Relaxed structures: Fm-3m NaF(100) on P6322 CaTa4O11(10-12)

10 cells of NaF(100) on 1 of CaTa4O11(10-12), with [011] along [1-210]; the film is strained by +1.5% and −3.5% in the plane and +0.6% along its normal. The learned potential PET-MAD placed the film on the substrate, for up to three pairs of terminations. DFT then relaxed up to 6 Å on each side of the interface, with the rest of the substrate held and the rest of the film rigid, and the same atoms of each slab alone.

The interface (10 Ca, 80 F, 80 Na, 110 O and 40 Ta atoms), relaxed in r2SCAN+rVV10:
320
Lattice="6.2024 0 0 0 16.3126 0 0 0 51.2" pbc="T T F"
O 3.516 1.743 6.77
O 2.388 9.675 6.921
O 5.702 9.677 6.905
O 0.894 11.97 6.916
O 0.604 1.576 6.993
O 1.583 6.738 7.195
O 2.381 3.977 7.255
O 1.928 14.846 7.322
Ta 5.046 0.982 7.45
Ta 4.06 9.016 7.428
O 4.284 7.166 7.591
O 4.721 15.504 7.731
Ta 2.886 5.687 7.852
Ca 6.179 13.731 7.883
Ta 0.974 10.565 7.988
Ta 2.033 2.237 8.123
O 4.725 4.848 8.554
O 3.994 13.25 8.819
Ta 2.896 14.903 8.822
Ca 0.071 6.828 9.04
O 4.057 9.754 9.046
O 2.449 0.59 9.065
O 5.035 1.662 9.094
O 0.775 3.159 9.331
O 6.005 11.686 9.289
O 2.207 11.355 9.375
O 2.138 5.796 9.553
O 0.515 9.088 9.699
O 1.393 14.003 9.673
O 3.098 3.086 9.759
Ta 5.05 3.528 9.886
Ta 4.119 11.598 9.912
O 0.016 4.862 10.774
Ta 1.06 12.549 10.935
O 3.631 15.093 10.886
Ta 1.983 4.362 10.958
O 5.597 7.312 11.311
O 4.656 10.334 11.317
O 5.41 12.976 11.329
O 3.882 4.76 11.355
O 3.064 12.353 11.37
O 5.121 2.338 11.475
Ta 0.02 9.185 11.597
Ca 3.156 0.916 11.671
O 1 10.888 11.898
O 1.594 2.924 12.119
O 1.565 5.7 12.381
Ta 5.332 5.7 12.381
O 1.536 13.857 12.381
Ta 3.971 13.857 12.381
O 1.594 8.476 12.643
O 1 0.513 12.864
Ta 0 2.212 13.055
Ca 3.101 10.368 13.055
O 5.609 4.066 13.422
O 3.869 6.576 13.382
O 5.202 9.153 13.416
O 5.434 14.733 13.382
O 3.101 15.358 13.447
O 4.609 1.19 13.637
Ta 1.986 6.973 13.835
Ta 1.115 15.129 13.835
O 3.694 12.607 13.863
O 0 6.558 14.01
O 3.101 8.381 14.794
O 0.593 2.331 14.941
Ta 5.087 7.965 14.969
Ta 4.217 16.122 14.969
O 1.508 13.749 15.167
O 2.333 0.206 15.422
O 2.101 5.785 15.388
O 0.768 8.362 15.422
O 2.508 10.873 15.381
O 0 15.893 15.357
Ca 0 4.57 15.749
Ta 3.101 12.726 15.749
O 4.102 14.425 15.94
O 4.695 6.462 16.161
Ta 0.87 1.081 16.423
O 4.637 1.081 16.423
Ta 2.231 9.238 16.423
O 4.667 9.238 16.423
O 4.695 12.014 16.685
O 4.102 4.05 16.906
Ta 3.101 5.749 17.097
Ca 0 13.906 17.097
O 2.333 1.957 17.424
O 0.768 10.114 17.424
O 0 2.583 17.489
O 2.508 7.603 17.465
O 2.101 12.691 17.459
O 1.508 4.727 17.679
Ta 4.217 2.354 17.877
Ta 5.087 10.51 17.877
O 0.593 16.145 17.905
O 3.101 10.095 18.052
O 0 11.918 18.836
Ta 1.115 3.347 19.011
O 3.694 5.868 18.983
Ta 1.986 11.503 19.011
O 4.609 0.973 19.209
O 3.101 3.118 19.4
O 5.202 9.322 19.43
O 5.609 14.41 19.424
O 5.434 3.743 19.464
O 3.869 11.899 19.464
Ca 3.101 8.107 19.791
Ta 0 16.264 19.791
O 1 1.65 19.983
O 1.594 9.999 20.203
O 1.536 4.619 20.465
Ta 3.971 4.619 20.465
O 1.565 12.775 20.465
Ta 5.332 12.775 20.465
O 1.594 15.551 20.727
O 1.003 7.565 20.848
Ta 0.017 9.233 21.129
Ca 3.094 1.272 21.176
O 5.445 5.491 21.441
O 5.642 11.146 21.423
O 3.091 6.133 21.525
O 3.864 13.635 21.524
O 5.179 16.25 21.523
O 4.586 8.266 21.715
Ta 1.095 5.93 21.906
Ta 1.985 14.084 21.911
O 3.669 3.392 21.96
O 0.01 13.658 22.079
O 0.601 9.386 22.953
Ta 5.142 15.07 23.024
O 3.098 15.331 23.041
Ta 4.151 6.908 23.054
O 1.511 4.481 23.174
O 6.184 6.717 23.405
O 2.312 7.296 23.538
O 1.971 12.782 23.495
O 2.533 1.603 23.642
Ca 0.038 11.516 23.582
O 0.757 15.483 23.569
Ta 3.035 3.553 23.987
O 4.134 5.191 24.035
O 4 11.03 23.964
O 4.971 13.51 24.357
O 4.665 8.208 24.502
O 4.625 16.29 24.499
Ta 2.274 0.024 24.735
Ta 0.773 8.254 24.664
O 4.84 2.793 24.916
Ta 3.294 12.844 24.857
Ca 0.124 4.897 24.957
Ta 4.093 9.838 25.407
O 2.361 9.067 25.456
O 6.079 10 25.484
O 2.131 3.787 25.562
O 2.636 14.49 25.591
O 0.684 0.686 25.713
Ta 5.049 1.206 25.877
O 0.523 6.965 25.935
O 3.169 0.888 26.256
O 3.348 11.641 26.276
F 4.393 9.339 27.422
F 5.168 2.409 27.604
Na 3.132 4.319 27.603
F 5.137 16.129 27.588
Na 0.185 10.888 27.836
Na 3.063 7.526 28.031
Na 3.212 13.996 28.032
Na 0.156 7.422 28.12
F 4.783 5.754 28.176
Na 0.646 1.028 28.319
Na 0.22 14.173 28.254
Na 0.263 4.245 28.407
F 1.723 5.842 28.404
F 1.555 9.202 28.403
Na 3.109 10.938 28.41
F 1.613 12.517 28.409
F 4.875 12.571 28.392
Na 3.333 1.016 28.472
F 1.922 2.728 28.556
F 1.896 15.642 28.559
Na 4.782 5.913 30.512
F 3.295 7.603 30.521
F 0.171 1.052 30.583
F 0.156 4.269 30.646
Na 1.76 5.921 30.607
F 0.121 7.538 30.562
Na 1.679 9.184 30.598
F 3.282 10.811 30.636
Na 1.694 12.47 30.627
Na 4.854 12.461 30.61
F 3.349 1.034 30.693
Na 1.779 2.712 30.729
Na 4.832 9.199 30.709
F 0.143 10.808 30.672
F 0.165 14.149 30.658
F 3.324 14.098 30.67
Na 1.767 15.686 30.728
Na 4.831 2.695 30.771
F 3.319 4.283 30.766
Na 4.847 15.706 30.761
F 1.73 5.943 32.939
F 4.832 5.945 32.94
Na 0.175 7.556 32.92
Na 3.281 7.562 32.915
F 1.728 9.183 32.932
Na 0.182 10.823 32.948
Na 3.275 10.826 32.937
Na 0.192 1.042 32.973
Na 3.287 1.043 32.998
F 1.731 2.667 32.978
F 4.847 2.662 32.994
Na 0.178 4.33 32.952
Na 3.289 4.326 32.987
F 4.827 9.189 32.962
F 1.729 12.462 32.951
F 4.836 12.456 32.959
Na 0.182 14.075 32.965
Na 3.289 14.069 32.96
F 1.737 15.726 32.974
F 4.842 15.73 32.986
F 0.182 1.04 35.257
F 3.284 1.04 35.257
Na 1.733 2.671 35.257
Na 4.834 2.671 35.257
F 0.182 4.303 35.257
F 3.284 4.303 35.257
Na 1.733 5.934 35.257
Na 4.834 5.934 35.257
F 0.182 7.565 35.257
F 3.284 7.565 35.257
Na 1.733 9.197 35.257
Na 4.834 9.197 35.257
F 0.182 10.828 35.257
F 3.284 10.828 35.257
Na 1.733 12.459 35.257
Na 4.834 12.459 35.257
F 0.182 14.09 35.257
F 3.284 14.09 35.257
Na 1.733 15.722 35.257
Na 4.834 15.722 35.257
Na 0.182 1.04 37.543
Na 3.284 1.04 37.543
F 1.733 2.671 37.543
F 4.834 2.671 37.543
Na 0.182 4.303 37.543
Na 3.284 4.303 37.543
F 1.733 5.934 37.543
F 4.834 5.934 37.543
Na 0.182 7.565 37.543
Na 3.284 7.565 37.543
F 1.733 9.197 37.543
F 4.834 9.197 37.543
Na 0.182 10.828 37.543
Na 3.284 10.828 37.543
F 1.733 12.459 37.543
F 4.834 12.459 37.543
Na 0.182 14.09 37.543
Na 3.284 14.09 37.543
F 1.733 15.722 37.543
F 4.834 15.722 37.543
F 0.182 1.04 39.828
F 3.284 1.04 39.828
Na 1.733 2.671 39.828
Na 4.834 2.671 39.828
F 0.182 4.303 39.828
F 3.284 4.303 39.828
Na 1.733 5.934 39.828
Na 4.834 5.934 39.828
F 0.182 7.565 39.828
F 3.284 7.565 39.828
Na 1.733 9.197 39.828
Na 4.834 9.197 39.828
F 0.182 10.828 39.828
F 3.284 10.828 39.828
Na 1.733 12.459 39.828
Na 4.834 12.459 39.828
F 0.182 14.09 39.828
F 3.284 14.09 39.828
Na 1.733 15.722 39.828
Na 4.834 15.722 39.828
Na 0.189 1.043 42.129
Na 3.29 1.043 42.129
F 1.741 2.675 42.123
F 4.842 2.675 42.123
Na 0.189 4.305 42.129
Na 3.29 4.305 42.129
F 1.741 5.937 42.123
F 4.842 5.937 42.123
Na 0.189 7.568 42.129
Na 3.29 7.568 42.129
F 1.741 9.2 42.123
F 4.842 9.2 42.123
Na 0.189 10.831 42.129
Na 3.29 10.831 42.129
F 1.741 12.462 42.123
F 4.842 12.462 42.123
Na 0.189 14.093 42.129
Na 3.29 14.093 42.129
F 1.741 15.725 42.123
F 4.842 15.725 42.123
F 0.184 1.038 44.448
F 3.285 1.038 44.448
Na 1.734 2.668 44.41
Na 4.835 2.668 44.41
F 0.184 4.301 44.448
F 3.285 4.301 44.448
Na 1.734 5.931 44.41
Na 4.835 5.931 44.41
F 0.184 7.563 44.448
F 3.285 7.563 44.448
Na 1.734 9.194 44.41
Na 4.835 9.194 44.41
F 0.184 10.826 44.448
F 3.285 10.826 44.448
Na 1.734 12.456 44.41
Na 4.835 12.456 44.41
F 0.184 14.088 44.448
F 3.285 14.088 44.448
Na 1.734 15.719 44.41
Na 4.835 15.719 44.41

The strained slab of Fm-3m NaF(100) alone (80 F and 80 Na atoms), relaxed in r2SCAN+rVV10:
160
Lattice="6.2024 0 0 0 16.3126 0 0 0 30.24" pbc="T T F"
Na 0.185 1.042 7.1
Na 3.287 1.042 7.1
F 1.736 2.674 7.085
F 4.837 2.674 7.084
Na 0.185 4.305 7.105
Na 3.287 4.305 7.098
F 1.737 5.936 7.086
F 4.838 5.936 7.084
Na 0.187 7.567 7.1
Na 3.288 7.567 7.101
F 1.738 9.199 7.085
F 4.84 9.199 7.085
Na 0.187 10.83 7.101
Na 3.289 10.829 7.103
F 1.738 12.461 7.085
F 4.839 12.461 7.085
Na 0.186 14.093 7.101
Na 3.288 14.093 7.101
F 1.737 15.724 7.084
F 4.838 15.724 7.083
F 0.186 1.044 9.391
F 3.287 1.043 9.392
Na 1.737 2.675 9.388
Na 4.837 2.674 9.387
F 0.186 4.306 9.393
F 3.288 4.306 9.392
Na 1.737 5.937 9.389
Na 4.837 5.938 9.388
F 0.187 7.568 9.392
F 3.288 7.569 9.393
Na 1.736 9.2 9.388
Na 4.839 9.2 9.39
F 0.187 10.832 9.393
F 3.288 10.831 9.393
Na 1.737 12.462 9.388
Na 4.838 12.463 9.388
F 0.186 14.094 9.392
F 3.288 14.094 9.392
Na 1.736 15.725 9.389
Na 4.837 15.726 9.388
Na 0.186 1.045 11.689
Na 3.287 1.045 11.69
F 1.737 2.676 11.689
F 4.838 2.676 11.689
Na 0.185 4.307 11.691
Na 3.287 4.307 11.689
F 1.737 5.939 11.689
F 4.838 5.939 11.689
Na 0.186 7.569 11.689
Na 3.287 7.57 11.69
F 1.737 9.201 11.689
F 4.838 9.201 11.69
Na 0.186 10.833 11.689
Na 3.287 10.832 11.69
F 1.737 12.464 11.689
F 4.838 12.464 11.689
Na 0.186 14.095 11.69
Na 3.287 14.095 11.689
F 1.737 15.727 11.689
F 4.838 15.727 11.689
F 0.186 1.046 13.986
F 3.287 1.046 13.986
Na 1.737 2.677 13.986
Na 4.838 2.677 13.986
F 0.186 4.309 13.986
F 3.287 4.309 13.986
Na 1.737 5.94 13.986
Na 4.838 5.94 13.986
F 0.186 7.571 13.986
F 3.287 7.571 13.986
Na 1.737 9.203 13.986
Na 4.838 9.203 13.986
F 0.186 10.834 13.986
F 3.287 10.834 13.986
Na 1.737 12.465 13.986
Na 4.838 12.465 13.986
F 0.186 14.096 13.986
F 3.287 14.096 13.986
Na 1.737 15.728 13.986
Na 4.838 15.728 13.986
Na 0.186 1.046 16.271
Na 3.287 1.046 16.271
F 1.737 2.677 16.271
F 4.838 2.677 16.271
Na 0.186 4.309 16.271
Na 3.287 4.309 16.271
F 1.737 5.94 16.271
F 4.838 5.94 16.271
Na 0.186 7.571 16.271
Na 3.287 7.571 16.271
F 1.737 9.203 16.271
F 4.838 9.203 16.271
Na 0.186 10.834 16.271
Na 3.287 10.834 16.271
F 1.737 12.465 16.271
F 4.838 12.465 16.271
Na 0.186 14.096 16.271
Na 3.287 14.096 16.271
F 1.737 15.728 16.271
F 4.838 15.728 16.271
F 0.186 1.046 18.557
F 3.287 1.046 18.557
Na 1.737 2.677 18.557
Na 4.838 2.677 18.557
F 0.186 4.309 18.557
F 3.287 4.309 18.557
Na 1.737 5.94 18.557
Na 4.838 5.94 18.557
F 0.186 7.571 18.557
F 3.287 7.571 18.557
Na 1.737 9.203 18.557
Na 4.838 9.203 18.557
F 0.186 10.834 18.557
F 3.287 10.834 18.557
Na 1.737 12.465 18.557
Na 4.838 12.465 18.557
F 0.186 14.096 18.557
F 3.287 14.096 18.557
Na 1.737 15.728 18.557
Na 4.838 15.728 18.557
Na 0.192 1.049 20.858
Na 3.294 1.049 20.858
F 1.744 2.681 20.851
F 4.846 2.681 20.851
Na 0.192 4.311 20.858
Na 3.294 4.311 20.858
F 1.744 5.943 20.851
F 4.846 5.943 20.851
Na 0.192 7.574 20.858
Na 3.294 7.574 20.858
F 1.744 9.206 20.851
F 4.846 9.206 20.851
Na 0.192 10.836 20.858
Na 3.294 10.836 20.858
F 1.744 12.468 20.851
F 4.846 12.468 20.851
Na 0.192 14.099 20.858
Na 3.294 14.099 20.858
F 1.744 15.731 20.851
F 4.846 15.731 20.851
Na 1.737 2.674 23.138
Na 4.839 2.674 23.138
Na 1.737 5.937 23.138
Na 4.839 5.937 23.138
Na 1.737 9.2 23.138
Na 4.839 9.2 23.138
Na 1.737 12.462 23.138
Na 4.839 12.462 23.138
Na 1.737 15.725 23.138
Na 4.839 15.725 23.138
F 0.188 1.044 23.176
F 3.289 1.044 23.176
F 0.188 4.306 23.176
F 3.289 4.306 23.176
F 0.188 7.569 23.176
F 3.289 7.569 23.176
F 0.188 10.832 23.176
F 3.289 10.832 23.176
F 0.188 14.094 23.176
F 3.289 14.094 23.176
